Relaxed crystal structures

RbKO (R-3m), relaxed in r2SCAN+rVV10:
{"group": "R-3m", "cell": {"a": 4.573, "c": 22.918}, "sites": [["Rb", "6c", 0, 0, 0.1222], ["K", "6c", 0, 0, 0.3722], ["O", "6c", 0, 0, 0.2552]]}

CsKO (F-43m), relaxed in r2SCAN+rVV10:
{"group": "F-43m", "cell": {"a": 6.734}, "sites": [["K", "4c", 0.25, 0.25, 0.25], ["Cs", "4d", 0.75, 0.75, 0.75], ["O", "4a", 0, 0, 0]]}

K2NaAuO2 (Ibam), relaxed in r2SCAN+rVV10:
{"group": "Ibam", "cell": {"a": 5.753, "b": 11.417, "c": 6.52}, "sites": [["Au", "4c", 0, 0, 0], ["Na", "4b", 0.5, 0, 0.25], ["K", "8g", 0, 0.2378, 0.25], ["O", "8j", 0.2749, 0.1147, 0]]}

KBaAs (F-43m), relaxed in r2SCAN+rVV10:
{"group": "F-43m", "cell": {"a": 7.757}, "sites": [["K", "4c", 0.25, 0.25, 0.25], ["Ba", "4d", 0.75, 0.75, 0.75], ["As", "4a", 0, 0, 0]]}

CsKO (P4/nmm), relaxed in r2SCAN+rVV10:
{"group": "P4/nmm", "origin": 2, "cell": {"a": 4.55, "c": 6.834}, "sites": [["K", "2a", 0.75, 0.25, 0], ["Cs", "2c", 0.25, 0.25, 0.6218], ["O", "2c", 0.25, 0.25, 0.2182]]}
